Relaxed surfaces of BaMo2O5 (P2/m)

Miller indices refer to the conventional cell with roughly a = 4.2 Å, b = 3.9 Å, c = 6.3 Å, beta = 105.1°. A slab's termination, or an adsorbate's site, needn't be the most stable one. Unless it was free, the lattice is the bulk crystal's, which may come from another functional.

A (11-2) slab with H added as an adsorbate (8 Ba, 1 H, 16 Mo and 40 O atoms, net moment 1.1 μB), relaxed in r2SCAN with the first 32 atoms held:
65
Lattice="9.0505 0 0 2.8724 9.5785 0 0 0 24.6546" pbc="T T F"
Mo 1.488 0.907 6.989
Mo 7.449 5.696 6.989
O 8.951 1.64 7.434
O 7.464 3.933 7.403
O 5.862 6.43 7.434
O 4.375 8.722 7.403
O 3.027 1.642 7.49
O 8.989 6.431 7.49
Ba 5.87 1.534 7.572
Ba 2.781 6.324 7.571
O 1.512 3.931 7.828
O 4.354 3.899 7.822
O 7.474 8.72 7.828
O 10.315 8.689 7.822
Mo 8.948 3.292 8.763
Mo 5.859 8.081 8.763
Mo 3.017 3.22 8.926
Mo 8.979 8.01 8.926
O 7.457 2.339 9.803
O 4.368 7.128 9.803
O 2.856 0.01 9.947
O 1.316 2.373 9.938
Ba 5.9 4.741 9.895
O 8.817 4.8 9.947
O 7.278 7.163 9.938
Ba 11.861 9.53 9.895
O 4.611 2.297 9.984
O 3.017 4.755 10.016
O 10.572 7.086 9.984
O 8.978 9.544 10.016
Mo 2.928 1.639 10.983
Mo 8.889 6.428 10.984
Mo 6.124 1.518 11.171
Mo 3.03 6.31 11.165
O 2.956 3.188 12.142
O 8.906 7.982 12.137
O 7.733 0.787 12.216
O 4.442 0.857 12.165
O 6.184 3.14 12.218
O 10.398 5.645 12.166
O 3.101 7.934 12.2
Ba 9.107 3.198 12.261
O 4.638 5.589 12.253
O 7.546 5.609 12.334
Ba 6.027 8.005 12.264
O 1.597 0.82 12.352
Mo 2.933 4.725 13.23
Mo 8.912 9.517 13.225
Mo 6.07 4.654 13.395
Mo 2.987 9.426 13.395
O 1.603 4.025 14.326
O 7.576 8.835 14.329
O 10.409 8.806 14.321
O 4.442 4.055 14.363
Ba 3.167 1.607 14.581
Ba 9.12 6.42 14.584
O 4.423 8.665 14.633
O 6.006 1.519 14.665
O 9.143 1.498 14.711
O 7.57 4.018 14.729
O 2.87 6.315 14.654
O 6.072 6.307 14.673
Mo 7.555 2.248 15.149
Mo 4.451 6.906 15.223
H 4.443 6.999 16.928

A (11-2) slab with N added as an adsorbate (8 Ba, 16 Mo, 1 N and 40 O atoms, net moment 0.2 μB), relaxed in r2SCAN with the first 32 atoms held:
65
Lattice="9.0505 0 0 2.8724 9.5785 0 0 0 24.6546" pbc="T T F"
Mo 1.488 0.907 6.989
Mo 7.449 5.696 6.989
O 8.951 1.64 7.434
O 7.464 3.933 7.403
O 5.862 6.43 7.434
O 4.375 8.722 7.403
O 3.027 1.642 7.49
O 8.989 6.431 7.49
Ba 5.87 1.534 7.572
Ba 2.781 6.324 7.571
O 1.512 3.931 7.828
O 4.354 3.899 7.822
O 7.474 8.72 7.828
O 10.315 8.689 7.822
Mo 8.948 3.292 8.763
Mo 5.859 8.081 8.763
Mo 3.017 3.22 8.926
Mo 8.979 8.01 8.926
O 7.457 2.339 9.803
O 4.368 7.128 9.803
O 2.856 0.01 9.947
O 1.316 2.373 9.938
Ba 5.9 4.741 9.895
O 8.817 4.8 9.947
O 7.278 7.163 9.938
Ba 11.861 9.53 9.895
O 4.611 2.297 9.984
O 3.017 4.755 10.016
O 10.572 7.086 9.984
O 8.978 9.544 10.016
Mo 2.928 1.639 10.983
Mo 8.889 6.428 10.984
Mo 6.126 1.532 11.184
Mo 3.037 6.306 11.174
O 2.943 3.191 12.129
O 8.904 7.989 12.126
O 7.735 0.784 12.205
O 4.446 0.868 12.156
O 6.195 3.143 12.211
O 4.648 5.574 12.215
O 10.404 5.662 12.166
O 3.109 7.926 12.196
O 1.584 0.823 12.312
Ba 9.107 3.207 12.262
O 7.55 5.609 12.316
Ba 6.028 7.988 12.29
Mo 8.918 9.507 13.227
Mo 2.939 4.737 13.273
Mo 6.056 4.675 13.399
Mo 2.992 9.427 13.37
O 1.597 3.966 14.291
O 4.439 3.969 14.281
O 7.594 8.821 14.321
O 10.407 8.791 14.292
Ba 3.134 1.582 14.629
O 2.911 6.244 14.592
O 6.063 6.269 14.64
O 4.498 8.82 14.604
O 5.992 1.502 14.664
O 9.11 1.499 14.673
O 7.569 4.02 14.712
Ba 9.141 6.403 14.654
Mo 7.533 2.253 15.136
Mo 4.461 7.055 15.279
N 4.442 7.111 16.932

A (11-2) slab (8 Ba, 16 Mo and 40 O atoms), relaxed in r2SCAN with the first 32 atoms held:
64
Lattice="9.0505 0 0 2.8724 9.5785 0 0 0 24.6546" pbc="T T F"
Mo 1.488 0.907 6.989
Mo 7.449 5.696 6.989
O 8.951 1.64 7.434
O 7.464 3.933 7.403
O 5.862 6.43 7.434
O 4.375 8.722 7.403
O 3.027 1.642 7.49
O 8.989 6.431 7.49
Ba 5.87 1.534 7.572
Ba 2.781 6.324 7.571
O 1.512 3.931 7.828
O 4.354 3.899 7.822
O 7.474 8.72 7.828
O 10.315 8.689 7.822
Mo 8.948 3.292 8.763
Mo 5.859 8.081 8.763
Mo 3.017 3.22 8.926
Mo 8.979 8.01 8.926
O 7.457 2.339 9.803
O 4.368 7.128 9.803
O 2.856 0.01 9.947
O 1.316 2.373 9.938
Ba 5.9 4.741 9.895
O 8.817 4.8 9.947
O 7.278 7.163 9.938
Ba 11.861 9.53 9.895
O 4.611 2.297 9.984
O 3.017 4.755 10.016
O 10.572 7.086 9.984
O 8.978 9.544 10.016
Mo 2.928 1.639 10.983
Mo 8.889 6.428 10.984
Mo 6.123 1.518 11.17
Mo 3.035 6.308 11.17
O 2.942 3.195 12.132
O 8.901 7.984 12.133
O 7.735 0.774 12.214
O 4.441 0.862 12.166
O 6.2 3.141 12.213
O 4.65 5.563 12.212
O 10.402 5.652 12.165
O 3.113 7.932 12.212
O 1.588 0.823 12.342
Ba 9.107 3.203 12.26
O 7.55 5.61 12.341
Ba 6.018 7.992 12.262
Mo 2.944 4.723 13.227
Mo 8.904 9.513 13.228
Mo 6.059 4.651 13.397
Mo 2.969 9.441 13.397
O 1.608 4.031 14.323
O 4.441 4.003 14.319
O 7.569 8.822 14.325
O 10.403 8.791 14.316
Ba 3.167 1.623 14.582
Ba 9.129 6.411 14.581
O 5.997 1.511 14.669
O 9.102 1.526 14.685
O 2.905 6.302 14.666
O 6.013 6.314 14.686
O 7.556 4.06 14.76
O 4.466 8.844 14.757
Mo 7.525 2.285 15.146
Mo 4.435 7.069 15.146
